Relaxed point defects in MgWO4 (P2/c)

Each is one defect in a periodic cell, named by the atoms that it adds and removes. Nearby atoms may have rearranged, and its site needn't be the most stable one. Unless it was free, the lattice is the bulk crystal's, which may come from another functional.

O in place of one W atom (Mg16O65W15, charge +1, atomic moments summing to 0.9 μB), loosely relaxed in r2SCAN:
96
Lattice="9.3696 -5.6866 0.0348 -9.3696 -5.6866 -0.0348 0.1232 -5.6866 -9.845" pbc="T T T"
O -3.219 -14.811 -9.557
O 1.353 -14.924 -9.489
O -3.216 -9.161 -9.532
O 1.45 -9.141 -9.542
O -3.376 -12.083 -9.361
O 1.234 -6.421 -9.361
O 5.844 -12.11 -9.347
O 1.515 -11.906 -9.268
Mg -4.508 -10.48 -8.672
Mg 4.771 -10.344 -8.681
Mg 0.042 -16.167 -8.576
W -2.176 -13.194 -8.614
O 2.447 -12.645 -8.602
W -2.293 -7.507 -8.634
W 2.452 -7.497 -8.606
Mg 0.133 -10.344 -8.533
O -5.699 -12.107 -7.888
O -0.943 -12.109 -7.867
O 3.389 -11.909 -7.946
O -1.092 -6.397 -7.888
O -5.82 -9.239 -7.759
O -1.252 -14.848 -7.717
O -1.248 -9.124 -7.692
O 3.454 -9.141 -7.671
O -3.307 -7.927 -7.079
O 1.412 -7.948 -7.066
O 6.112 -7.917 -7.056
O 1.313 -5.09 -6.96
O -3.443 -10.694 -6.898
O 5.839 -10.679 -6.912
O 1.216 -10.68 -6.803
W -6.805 -9.634 -6.37
W -2.277 -9.557 -6.152
Mg -4.645 -6.679 -6.187
Mg 0.066 -6.663 -6.19
O 1.03 -14.083 -6.062
W 2.449 -9.56 -6.125
W 7.044 -9.577 -6.144
Mg 4.773 -6.667 -6.12
Mg 0.011 -12.282 -6.042
O -1.102 -4.992 -5.461
O -5.75 -10.699 -5.389
O -1.074 -10.652 -5.389
O 3.638 -10.674 -5.375
O -5.976 -7.94 -5.284
O -1.261 -7.91 -5.244
O 3.404 -7.902 -5.208
O 8.035 -7.915 -5.22
O -8.147 -8.994 -4.747
O -3.307 -9.121 -4.617
O 6.051 -9.149 -4.586
O 1.441 -9.121 -4.531
O -3.489 -6.38 -4.463
O 1.23 -12.023 -4.386
O 5.861 -6.367 -4.394
O 1.143 -6.317 -4.444
Mg -4.648 -10.368 -3.723
Mg 0.058 -10.368 -3.68
W -2.295 -7.483 -3.702
W 7.074 -7.468 -3.667
W -6.917 -7.427 -3.701
W 2.326 -7.427 -3.703
Mg -0.041 -4.744 -3.719
Mg 4.82 -10.43 -3.649
O -1.081 -12.054 -2.975
O -5.734 -6.317 -2.96
O 3.549 -6.336 -2.984
O -6.032 -9.122 -2.873
O -1.101 -6.38 -2.94
O -1.283 -9.121 -2.787
O -1.271 -3.462 -2.782
O 3.557 -8.994 -2.655
O -3.329 -7.91 -2.16
O 1.375 -2.216 -2.16
O 1.385 -7.94 -2.12
O 6.114 -7.914 -2.113
O 1.159 -10.698 -2.014
O 1.141 -4.987 -1.993
O 5.853 -4.965 -1.98
O -3.489 -4.991 -1.941
W -2.313 -9.557 -1.251
O 3.749 -8.395 -1.306
Mg 4.768 -6.595 -1.327
Mg -4.657 -6.663 -1.214
Mg 0.054 -6.679 -1.216
W -2.264 -3.89 -1.225
W 2.332 -3.873 -1.244
Mg 0.006 -0.98 -1.248
W 2.215 -9.634 -1.033
O 3.564 -4.993 -0.565
O -1.148 -10.695 -0.505
O -1.06 -4.992 -0.456
O -5.903 -5.09 -0.442
O -1.283 -7.927 -0.324
O 3.368 -2.261 -0.302
O -1.332 -2.23 -0.312

O in place of one W atom (Mg16O65W15, charge -1, atomic moments summing to 2.5 μB), loosely relaxed in r2SCAN:
96
Lattice="9.3696 -5.6866 0.0348 -9.3696 -5.6866 -0.0348 0.1232 -5.6866 -9.845" pbc="T T T"
O 1.392 -14.928 -9.555
O -3.231 -14.81 -9.551
O -3.208 -9.164 -9.523
O 1.443 -9.131 -9.522
O -3.405 -12.076 -9.359
O 1.234 -6.409 -9.359
O 5.881 -12.08 -9.322
O 1.51 -11.892 -9.258
Mg -4.574 -10.427 -8.655
Mg 4.764 -10.341 -8.661
Mg 0.097 -16.114 -8.583
W -2.209 -13.185 -8.608
O 2.441 -12.629 -8.593
W -2.269 -7.498 -8.63
W 2.446 -7.491 -8.602
Mg 0.129 -10.341 -8.543
O -5.711 -12.096 -7.88
O -0.987 -12.082 -7.882
O 3.393 -11.896 -7.948
O -1.072 -6.39 -7.879
O -1.269 -14.851 -7.715
O -5.87 -9.243 -7.683
O -1.246 -9.124 -7.687
O 3.45 -9.131 -7.682
O -3.301 -7.918 -7.078
O 1.398 -7.946 -7.076
O 6.103 -7.906 -7.037
O -3.455 -10.682 -6.898
O 5.844 -10.678 -6.899
O 1.245 -5.099 -6.921
O 1.195 -10.666 -6.835
O 1.222 -13.806 -6.597
W -6.916 -9.604 -6.301
Mg -4.669 -6.689 -6.193
Mg 0.092 -6.662 -6.161
Mg 0.044 -12.304 -6.09
W -2.284 -9.557 -6.145
W 2.431 -9.563 -6.131
W 7.058 -9.582 -6.131
Mg 4.721 -6.631 -6.104
O -5.762 -10.689 -5.376
O -1.085 -10.662 -5.392
O 3.616 -10.701 -5.406
O -1.1 -4.994 -5.433
O -5.921 -7.93 -5.244
O -1.275 -7.904 -5.244
O 3.403 -7.934 -5.237
O 8.068 -7.934 -5.212
O 6.048 -9.164 -4.577
O -3.305 -9.131 -4.604
O 1.382 -9.139 -4.599
O 1.388 -3.459 -4.563
O -3.499 -6.376 -4.454
O 1.19 -12.063 -4.396
O 1.167 -6.405 -4.42
O 5.872 -6.39 -4.399
Mg -4.679 -10.391 -3.724
Mg 0.079 -10.391 -3.669
W -6.972 -7.508 -3.739
W -2.301 -7.473 -3.697
W 2.372 -7.508 -3.654
W 7.069 -7.5 -3.662
Mg 0.058 -4.736 -3.708
Mg 4.711 -10.421 -3.648
O -1.103 -12.077 -2.96
O -5.767 -6.406 -2.972
O 3.579 -6.377 -2.962
O -1.102 -6.377 -2.939
O -5.982 -9.139 -2.795
O -1.296 -9.132 -2.789
O 3.382 -9.145 -2.792
O -1.278 -3.477 -2.78
O 1.319 -7.932 -2.15
O -3.326 -7.904 -2.149
O 6.07 -7.933 -2.111
O 1.367 -2.247 -2.122
O 1.161 -10.69 -2.017
O -3.5 -4.993 -1.958
O 5.854 -4.976 -1.966
O 1.153 -5.015 -1.949
Mg 4.725 -6.617 -1.268
Mg 0.048 -0.945 -1.254
W -2.316 -9.557 -1.249
Mg -4.692 -6.662 -1.231
Mg 0.067 -6.69 -1.2
W -2.287 -3.895 -1.226
W 2.34 -3.876 -1.228
W 2.315 -9.603 -1.091
O 3.544 -8.115 -0.756
O -1.146 -10.683 -0.495
O -5.845 -5.098 -0.472
O -1.075 -4.992 -0.458
O 3.576 -4.978 -0.523
O -1.3 -7.919 -0.316
O 3.371 -2.259 -0.282
O -1.334 -2.219 -0.321

O in place of one W atom (Mg16O65W15, charge -3, atomic moments summing to 0.9 μB), loosely relaxed in r2SCAN:
96
Lattice="9.3696 -5.6866 0.0348 -9.3696 -5.6866 -0.0348 0.1232 -5.6866 -9.845" pbc="T T T"
O 1.357 -14.953 -9.547
O -3.242 -14.816 -9.546
O -3.193 -9.166 -9.536
O 1.447 -9.124 -9.502
O -3.413 -12.081 -9.375
O 5.902 -12.082 -9.317
O 1.51 -11.869 -9.276
O 1.232 -6.396 -9.343
Mg -4.586 -10.41 -8.674
Mg 0.108 -16.099 -8.561
W -2.234 -13.188 -8.604
O 2.432 -12.624 -8.582
Mg 0.137 -10.356 -8.557
Mg 4.758 -10.354 -8.649
W -2.243 -7.502 -8.635
W 2.446 -7.481 -8.602
O -5.709 -12.084 -7.894
O -1.007 -12.083 -7.888
O 3.401 -11.887 -7.947
O -1.063 -6.395 -7.864
O -1.286 -14.853 -7.702
O -5.84 -9.269 -7.689
O -1.234 -9.131 -7.693
O 3.447 -9.128 -7.703
O -3.288 -7.921 -7.084
O 1.392 -7.943 -7.089
O 6.086 -7.895 -7.031
O -3.435 -10.682 -6.911
O 1.19 -10.677 -6.867
O 5.843 -10.682 -6.895
O 1.199 -5.08 -6.891
O 1.277 -13.776 -6.731
W -6.994 -9.473 -6.352
W 2.412 -9.56 -6.152
Mg -4.694 -6.707 -6.218
Mg 0.095 -12.36 -6.132
W -2.271 -9.564 -6.142
W 7.052 -9.584 -6.115
Mg 0.133 -6.655 -6.132
Mg 4.657 -6.543 -6.095
O -1.073 -10.672 -5.398
O 3.603 -10.71 -5.441
O -5.793 -10.632 -5.385
O -1.108 -4.99 -5.406
O 3.404 -7.93 -5.291
O -5.934 -7.91 -5.25
O -1.274 -7.903 -5.246
O 8.068 -7.939 -5.213
O 1.336 -9.142 -4.675
O 6.039 -9.17 -4.569
O -3.297 -9.146 -4.603
O -3.498 -6.391 -4.464
O 1.164 -12.079 -4.407
O 1.177 -6.467 -4.401
O 5.875 -6.395 -4.405
O 1.454 -3.491 -4.403
Mg 4.639 -10.462 -3.667
Mg -4.732 -10.396 -3.745
W -7.035 -7.572 -3.746
W -2.3 -7.483 -3.696
W 7.069 -7.5 -3.661
Mg 0.131 -4.777 -3.69
Mg 0.134 -10.394 -3.646
W 2.435 -7.573 -3.647
O -1.106 -12.082 -2.953
O 3.318 -9.176 -2.952
O -5.778 -6.465 -2.992
O 3.605 -6.394 -2.95
O -1.103 -6.39 -2.93
O -1.303 -9.146 -2.791
O -1.27 -3.483 -2.789
O -5.935 -9.14 -2.719
O -3.327 -7.902 -2.147
O 1.332 -7.912 -2.145
O 6.069 -7.938 -2.11
O 1.367 -2.242 -2.067
O 1.192 -10.631 -2.005
O -3.494 -4.99 -1.986
O 5.844 -4.985 -1.96
O 1.167 -5.022 -1.916
W -2.328 -9.563 -1.251
Mg -4.734 -6.651 -1.26
Mg 0.113 -0.855 -1.264
Mg 0.097 -6.708 -1.172
Mg 4.671 -6.675 -1.224
W -2.283 -3.898 -1.243
W 2.36 -3.872 -1.208
W 2.391 -9.47 -1.037
O 3.483 -8.084 -0.621
O -1.166 -10.682 -0.481
O -5.8 -5.076 -0.5
O -1.075 -4.995 -0.463
O 3.587 -4.984 -0.496
O -1.312 -7.92 -0.31
O 3.378 -2.254 -0.269
O -1.317 -2.21 -0.327

O in place of one W atom (Mg16O65W15, charge -5, atomic moments summing to 0.9 μB), loosely relaxed in r2SCAN:
96
Lattice="9.3696 -5.6866 0.0348 -9.3696 -5.6866 -0.0348 0.1232 -5.6866 -9.845" pbc="T T T"
O 1.299 -15.021 -9.557
O 1.105 -11.849 -9.519
O 6.125 -9.16 -9.504
O -3.231 -9.126 -9.529
O 1.455 -9.113 -9.511
O -3.421 -12.088 -9.381
O 1.206 -6.407 -9.352
O 5.865 -12.075 -9.301
Mg -4.61 -10.373 -8.682
W -2.234 -13.195 -8.616
Mg 0.12 -10.356 -8.605
Mg 4.745 -10.408 -8.597
W -2.282 -7.493 -8.612
W 2.479 -7.444 -8.606
Mg 0.105 -16.154 -8.536
O 1.655 -12.602 -8.533
O -1.056 -12.068 -7.88
O -5.693 -11.998 -7.928
O 3.617 -8.948 -7.801
O -1.064 -6.415 -7.842
O -1.24 -14.836 -7.717
O -5.849 -9.233 -7.684
O -1.261 -9.126 -7.702
O 3.466 -11.299 -7.394
O 1.492 -8.004 -7.122
O -3.306 -7.888 -7.057
O 6.119 -7.889 -7.022
O -3.44 -10.667 -6.926
O 1.083 -10.602 -6.871
O 1.244 -5.162 -6.897
O 5.982 -10.664 -6.85
O 1.201 -13.908 -6.649
W 2.653 -9.816 -6.383
W -6.984 -9.52 -6.343
Mg 0.195 -12.322 -6.223
Mg -4.745 -6.574 -6.153
W -2.275 -9.562 -6.14
W 7.142 -9.549 -6.092
Mg 0.208 -6.759 -6.141
Mg 4.674 -6.564 -6.131
O -5.76 -10.67 -5.4
O -1.092 -10.661 -5.385
O 3.503 -8.002 -5.359
O -1.027 -4.969 -5.392
O -1.254 -13.565 -5.249
O -5.918 -7.929 -5.246
O -1.265 -7.915 -5.247
O 3.671 -10.658 -5.139
O 1.492 -9.225 -4.746
O -3.305 -9.15 -4.592
O 6.113 -9.152 -4.544
O 1.187 -12.116 -4.431
O 1.189 -6.519 -4.412
O -3.472 -6.385 -4.44
O 5.904 -6.371 -4.431
O 1.513 -3.544 -4.379
W 2.457 -7.726 -3.783
Mg -4.764 -10.461 -3.735
Mg 0.247 -10.363 -3.701
W -7.009 -7.591 -3.741
W -2.307 -7.511 -3.694
W 7.093 -7.471 -3.675
Mg 0.175 -4.82 -3.715
Mg 4.703 -10.424 -3.559
O -5.759 -6.508 -2.956
O 3.601 -6.484 -3.023
O -1.089 -12.066 -2.943
O 3.387 -9.17 -2.864
O -1.103 -6.403 -2.946
O -1.303 -9.17 -2.787
O -1.263 -3.464 -2.791
O -5.915 -9.17 -2.698
O 1.319 -8.004 -2.221
O -3.328 -7.905 -2.141
O 6.058 -7.894 -2.126
O 1.355 -2.26 -2.087
O 1.21 -10.661 -2.02
O -3.496 -4.981 -1.963
O 1.158 -5.007 -1.964
O 5.823 -4.995 -1.96
Mg 0.086 -6.772 -1.297
W -2.302 -3.835 -1.255
Mg 0.139 -0.843 -1.279
W -2.338 -9.584 -1.247
Mg 4.587 -6.684 -1.246
Mg -4.738 -6.636 -1.239
W 2.346 -3.895 -1.201
W 2.36 -9.434 -1.03
O -1.183 -10.706 -0.474
O 3.394 -8.033 -0.545
O -5.797 -5.038 -0.512
O 3.546 -5.02 -0.463
O -1.149 -4.946 -0.488
O -1.337 -7.931 -0.336
O -1.344 -2.185 -0.319
O 3.361 -2.231 -0.312

Mg in place of one O atom (Mg17O63W16, charge +2), loosely relaxed in r2SCAN:
96
Lattice="9.3696 -5.6866 0.0348 -9.3696 -5.6866 -0.0348 0.1232 -5.6866 -9.845" pbc="T T T"
O -3.255 -9.137 -9.52
O 1.453 -9.132 -9.526
O 6.073 -9.144 -9.491
O 1.266 -12.167 -9.426
O -3.376 -12.102 -9.357
O 5.927 -12.049 -9.33
O 1.236 -6.351 -9.319
W -2.167 -13.16 -8.573
W 2.453 -13.224 -8.617
Mg -4.535 -10.439 -8.556
Mg 4.732 -10.439 -8.566
Mg 0.113 -10.329 -8.569
W -2.285 -7.51 -8.608
W 2.437 -7.49 -8.589
Mg 9.349 -10.569 -8.435
O -5.718 -12.104 -7.868
O 3.66 -12.118 -7.885
O -0.997 -12.029 -7.861
O -5.969 -9.186 -7.769
O -1.087 -6.429 -7.812
O -1.247 -14.834 -7.727
O -1.258 -9.145 -7.681
O 3.445 -9.144 -7.676
O 1.371 -13.652 -7.142
O -3.301 -7.952 -7.053
O 1.395 -7.936 -7.068
O 6.143 -7.896 -7.026
O -3.459 -10.719 -6.871
O 1.239 -10.691 -6.885
O 5.887 -10.675 -6.861
O 1.201 -5.002 -6.869
W -6.958 -9.579 -6.174
Mg -4.613 -6.673 -6.161
Mg 0.104 -12.353 -6.142
W -2.273 -9.592 -6.148
W 2.425 -9.568 -6.13
W 7.075 -9.564 -6.113
Mg 0.08 -6.682 -6.133
Mg 4.763 -6.691 -6.114
O -5.76 -10.69 -5.451
O -1.063 -10.689 -5.413
O 3.627 -10.679 -5.399
O -1.088 -4.988 -5.425
O -5.961 -7.92 -5.289
O -1.243 -7.93 -5.217
O 3.378 -7.892 -5.242
O 8.122 -7.918 -5.193
O -3.274 -9.159 -4.577
O -7.981 -9.111 -4.647
O 1.386 -9.136 -4.576
O 6.068 -9.133 -4.579
O 1.211 -12.05 -4.422
O -3.48 -6.412 -4.419
O 5.883 -6.392 -4.395
O 1.166 -6.342 -4.434
Mg -4.674 -10.418 -3.752
Mg 0.066 -10.448 -3.734
Mg 4.767 -10.421 -3.691
W -6.958 -7.472 -3.714
W -2.261 -7.513 -3.714
W 2.355 -7.46 -3.7
W 7.102 -7.48 -3.655
Mg 0.039 -4.65 -3.734
O -5.769 -6.352 -2.957
O -1.083 -12.048 -2.928
O -1.116 -6.375 -2.942
O 3.555 -6.366 -2.944
O -5.952 -9.112 -2.804
O 3.457 -9.077 -2.823
O -1.299 -3.441 -2.775
O -1.262 -9.151 -2.703
O -3.33 -7.972 -2.115
O 1.314 -7.853 -2.139
O 6.048 -7.912 -2.108
O 1.378 -2.185 -2.143
O 5.774 -5.063 -1.978
O -3.52 -4.991 -1.961
O 1.161 -4.897 -2.014
O 1.211 -10.549 -1.877
Mg 0.011 -6.356 -1.255
W -2.558 -9.563 -1.235
W 2.666 -9.583 -1.214
Mg 0.082 -9.05 -1.188
Mg -4.65 -6.672 -1.219
Mg 4.685 -6.673 -1.228
W -2.348 -3.843 -1.233
W 2.384 -3.842 -1.222
Mg 0.027 -0.973 -1.207
O -1.131 -10.524 -0.482
O 3.537 -5.003 -0.483
O -5.744 -5.092 -0.37
O -1.125 -4.911 -0.447
O 3.438 -7.995 -0.321
O -1.25 -7.888 -0.311
O -1.346 -2.194 -0.294
O 3.36 -2.232 -0.296

Mg in place of one O atom (Mg17O63W16, charge +4), loosely relaxed in r2SCAN:
96
Lattice="9.3696 -5.6866 0.0348 -9.3696 -5.6866 -0.0348 0.1232 -5.6866 -9.845" pbc="T T T"
O 6.11 -9.151 -9.497
O -3.301 -9.131 -9.545
O 1.463 -9.114 -9.513
O 1.324 -12.22 -9.369
O -3.339 -12.12 -9.375
O 5.876 -12.065 -9.311
O 1.232 -6.316 -9.32
W -2.121 -13.159 -8.581
Mg -4.54 -10.452 -8.584
W -2.32 -7.532 -8.605
W 2.429 -7.47 -8.595
Mg 4.786 -10.378 -8.545
Mg 0.11 -10.273 -8.53
W 2.526 -13.119 -8.409
Mg 9.243 -10.642 -8.445
O -5.717 -12.073 -7.9
O -0.961 -12.016 -7.876
O 3.688 -11.975 -7.766
O -6.035 -9.15 -7.819
O -1.134 -6.458 -7.784
O -1.2 -14.828 -7.73
O -1.294 -9.143 -7.688
O 3.471 -9.116 -7.661
O 1.411 -7.923 -7.06
O 1.389 -13.568 -7.041
O -3.34 -7.982 -7.05
O 6.186 -7.89 -7.043
O -3.485 -10.734 -6.892
O 1.266 -10.678 -6.868
O 1.181 -4.968 -6.902
O 5.93 -10.661 -6.842
W -2.31 -9.608 -6.163
Mg 4.797 -6.693 -6.151
Mg 0.069 -12.316 -6.112
W -6.993 -9.59 -6.136
W 2.471 -9.568 -6.137
W 7.125 -9.548 -6.108
Mg -4.551 -6.681 -6.103
Mg 0.067 -6.686 -6.147
O -5.781 -10.703 -5.46
O -1.079 -10.701 -5.446
O 3.663 -10.664 -5.384
O -1.057 -4.988 -5.409
O -5.95 -7.936 -5.282
O 3.397 -7.865 -5.254
O -1.208 -7.959 -5.224
O 8.137 -7.909 -5.178
O -3.274 -9.165 -4.587
O -7.979 -9.136 -4.627
O 6.105 -9.125 -4.579
O 1.436 -9.135 -4.532
O 1.233 -12.049 -4.402
O -3.417 -6.445 -4.427
O 5.881 -6.391 -4.394
O 1.17 -6.308 -4.439
Mg 0.04 -10.478 -3.808
Mg -4.671 -10.427 -3.761
W 2.342 -7.443 -3.772
Mg 4.932 -10.521 -3.747
W -2.195 -7.552 -3.722
W -6.934 -7.474 -3.699
Mg 0.028 -4.649 -3.688
W 7.097 -7.476 -3.647
O -5.744 -6.346 -2.955
O -1.071 -12.05 -2.925
O 3.673 -9.194 -2.906
O -1.052 -6.441 -2.907
O 3.555 -6.435 -2.924
O -1.27 -9.21 -2.769
O -5.943 -9.126 -2.792
O -1.287 -3.43 -2.753
O -3.292 -8.008 -2.121
O 1.443 -7.953 -2.106
O 6.042 -7.92 -2.097
O 1.396 -2.186 -2.138
O 5.763 -5.088 -1.974
O -3.446 -5.039 -1.975
O 1.176 -4.918 -1.979
O 1.283 -10.489 -1.761
W 2.821 -9.556 -1.413
Mg 0.025 -9.045 -1.354
W -2.569 -9.586 -1.246
Mg -4.602 -6.722 -1.229
Mg 4.686 -6.66 -1.212
Mg 0.013 -6.336 -1.163
W -2.334 -3.85 -1.228
W 2.399 -3.849 -1.203
Mg 0.011 -1.028 -1.201
O -1.1 -10.518 -0.514
O -5.66 -5.054 -0.503
O 3.537 -5.021 -0.45
O -1.107 -4.884 -0.407
O 3.202 -8.113 -0.254
O -1.173 -7.898 -0.318
O -1.366 -2.19 -0.274
O 3.367 -2.226 -0.29

Mg in place of one O atom (Mg17O63W16, charge -2, atomic moments summing to 1.8 μB), loosely relaxed in r2SCAN:
96
Lattice="9.3696 -5.6866 0.0348 -9.3696 -5.6866 -0.0348 0.1232 -5.6866 -9.845" pbc="T T T"
O 1.443 -9.153 -9.497
O -3.223 -9.124 -9.519
O 1.194 -12.187 -9.38
O 6.012 -12.025 -9.372
O 6.07 -9.119 -9.391
O -3.407 -12.061 -9.335
O 1.248 -6.374 -9.309
W 2.444 -13.41 -8.784
W -2.258 -13.238 -8.599
Mg 0.144 -10.486 -8.588
Mg 4.701 -10.533 -8.555
Mg -4.538 -10.434 -8.554
W -2.236 -7.49 -8.631
W 2.448 -7.499 -8.577
Mg 0.03 -16.21 -8.491
O 3.717 -12.202 -7.937
O -5.71 -12.114 -7.851
O -1.046 -12.112 -7.864
O -5.956 -9.223 -7.762
O -1.036 -6.435 -7.807
O -1.243 -14.851 -7.665
O -1.208 -9.18 -7.703
O 3.447 -9.156 -7.688
O -3.256 -7.94 -7.086
O 1.399 -7.943 -7.062
O 1.423 -13.682 -7.037
O 6.106 -7.905 -6.986
O -3.434 -10.692 -6.87
O 1.23 -10.701 -6.883
O 5.89 -10.69 -6.852
O 1.178 -5.03 -6.853
Mg 0.137 -12.397 -6.189
W -2.223 -9.576 -6.162
W -7.006 -9.522 -6.175
Mg -4.684 -6.698 -6.234
W 2.414 -9.574 -6.134
W 7.076 -9.582 -6.099
Mg 0.129 -6.668 -6.103
Mg 4.727 -6.65 -6.093
O -5.741 -10.651 -5.482
O -1.042 -10.689 -5.404
O 3.615 -10.686 -5.391
O -1.098 -5.006 -5.388
O -5.933 -7.927 -5.205
O -1.249 -7.915 -5.249
O 3.388 -7.915 -5.246
O 8.125 -7.93 -5.196
O -3.267 -9.14 -4.602
O 1.356 -9.148 -4.629
O 6.063 -9.143 -4.553
O 1.376 -3.441 -4.541
O 1.193 -12.081 -4.447
O -3.515 -6.401 -4.446
O 1.182 -6.424 -4.398
O 5.897 -6.393 -4.414
Mg -4.71 -10.363 -3.798
Mg 0.128 -10.453 -3.7
Mg 4.684 -10.389 -3.659
W -6.97 -7.469 -3.687
W -2.28 -7.481 -3.722
W 7.11 -7.482 -3.67
Mg 0.076 -4.729 -3.719
W 2.417 -7.54 -3.617
O 3.57 -6.307 -2.995
O -1.082 -12.052 -2.945
O -5.773 -6.352 -2.942
O -1.12 -6.357 -2.939
O -5.973 -9.098 -2.781
O 3.398 -9.05 -2.835
O -1.282 -3.456 -2.788
O -1.278 -9.12 -2.744
O -3.361 -7.906 -2.15
O 6.077 -7.898 -2.114
O 1.257 -7.83 -2.103
O 5.744 -5.027 -2.062
O 1.358 -2.181 -2.097
O 1.18 -10.529 -1.952
O -3.526 -4.958 -1.964
O 1.145 -4.919 -1.98
W -2.581 -9.549 -1.272
Mg 4.75 -6.572 -1.307
Mg 0.044 -9.123 -1.199
Mg -4.684 -6.612 -1.198
Mg 0.014 -6.42 -1.226
W -2.325 -3.834 -1.238
W 2.353 -3.834 -1.203
Mg 0.07 -0.822 -1.219
W 2.605 -9.419 -0.975
O 3.549 -7.778 -0.484
O 3.557 -4.953 -0.497
O -1.129 -4.932 -0.463
O -1.125 -10.546 -0.432
O -1.303 -7.903 -0.337
O -5.766 -5.071 -0.338
O -1.304 -2.196 -0.327
O 3.353 -2.223 -0.291

Mg in place of one O atom (Mg17O63W16, charge +3, atomic moments summing to 0.7 μB), loosely relaxed in r2SCAN:
96
Lattice="9.3696 -5.6866 0.0348 -9.3696 -5.6866 -0.0348 0.1232 -5.6866 -9.845" pbc="T T T"
O -3.267 -9.139 -9.528
O 1.465 -9.121 -9.518
O 6.106 -9.149 -9.493
O 1.326 -12.193 -9.385
O -3.343 -12.116 -9.367
O 5.901 -12.062 -9.314
O 1.24 -6.328 -9.326
W -2.128 -13.163 -8.58
Mg -4.533 -10.448 -8.574
Mg 4.779 -10.388 -8.551
W -2.3 -7.527 -8.605
W 2.437 -7.477 -8.595
W 2.554 -13.139 -8.497
Mg 0.12 -10.301 -8.548
Mg 9.287 -10.622 -8.441
O -5.711 -12.089 -7.885
O -0.964 -12.026 -7.87
O 3.688 -12.002 -7.789
O -5.993 -9.162 -7.808
O -1.108 -6.452 -7.792
O -1.211 -14.835 -7.725
O -1.27 -9.146 -7.682
O 3.467 -9.122 -7.665
O 1.411 -13.605 -7.099
O 1.408 -7.925 -7.068
O -3.317 -7.967 -7.046
O 6.177 -7.895 -7.037
O -3.465 -10.728 -6.883
O 1.261 -10.68 -6.875
O 1.195 -4.986 -6.894
O 5.921 -10.667 -6.846
W -6.977 -9.582 -6.161
W -2.286 -9.603 -6.154
Mg 0.1 -12.339 -6.132
W 2.456 -9.563 -6.131
W 7.113 -9.556 -6.104
Mg -4.559 -6.668 -6.104
Mg 0.08 -6.687 -6.134
Mg 4.787 -6.694 -6.138
O -5.765 -10.689 -5.467
O -1.063 -10.697 -5.431
O 3.652 -10.664 -5.381
O -1.061 -4.99 -5.412
O -5.941 -7.93 -5.282
O -1.224 -7.943 -5.217
O 3.392 -7.873 -5.249
O 8.136 -7.915 -5.186
O -3.269 -9.162 -4.579
O -7.974 -9.128 -4.645
O 1.411 -9.131 -4.562
O 6.093 -9.131 -4.577
O 1.233 -12.061 -4.422
O -3.441 -6.418 -4.402
O 5.884 -6.393 -4.396
O 1.175 -6.328 -4.431
Mg 0.066 -10.474 -3.776
Mg -4.669 -10.426 -3.759
Mg 4.845 -10.457 -3.704
W -6.933 -7.476 -3.707
W -2.22 -7.531 -3.711
W 2.358 -7.455 -3.731
W 7.099 -7.482 -3.652
Mg 0.044 -4.655 -3.704
O -5.75 -6.348 -2.951
O -1.075 -12.054 -2.931
O 3.543 -9.113 -2.862
O -1.075 -6.414 -2.915
O 3.56 -6.396 -2.933
O -5.94 -9.124 -2.798
O -1.286 -3.44 -2.763
O -1.264 -9.188 -2.738
O -3.305 -7.996 -2.111
O 1.378 -7.904 -2.118
O 6.05 -7.921 -2.102
O 1.395 -2.195 -2.145
O 5.769 -5.085 -1.97
O -3.481 -5.013 -1.96
O 1.179 -4.913 -1.99
O 1.231 -10.562 -1.892
W 2.715 -9.608 -1.321
Mg 0.06 -9.076 -1.291
W -2.559 -9.582 -1.244
Mg -4.618 -6.696 -1.22
Mg 4.676 -6.688 -1.213
Mg 0.036 -6.365 -1.201
W -2.328 -3.851 -1.228
W 2.401 -3.848 -1.21
Mg 0.028 -1.004 -1.215
O -1.109 -10.532 -0.499
O 3.546 -5.014 -0.457
O -5.714 -5.089 -0.423
O -1.103 -4.906 -0.43
O 3.332 -8.049 -0.273
O -1.189 -7.906 -0.311
O -1.35 -2.194 -0.283
O 3.371 -2.232 -0.293
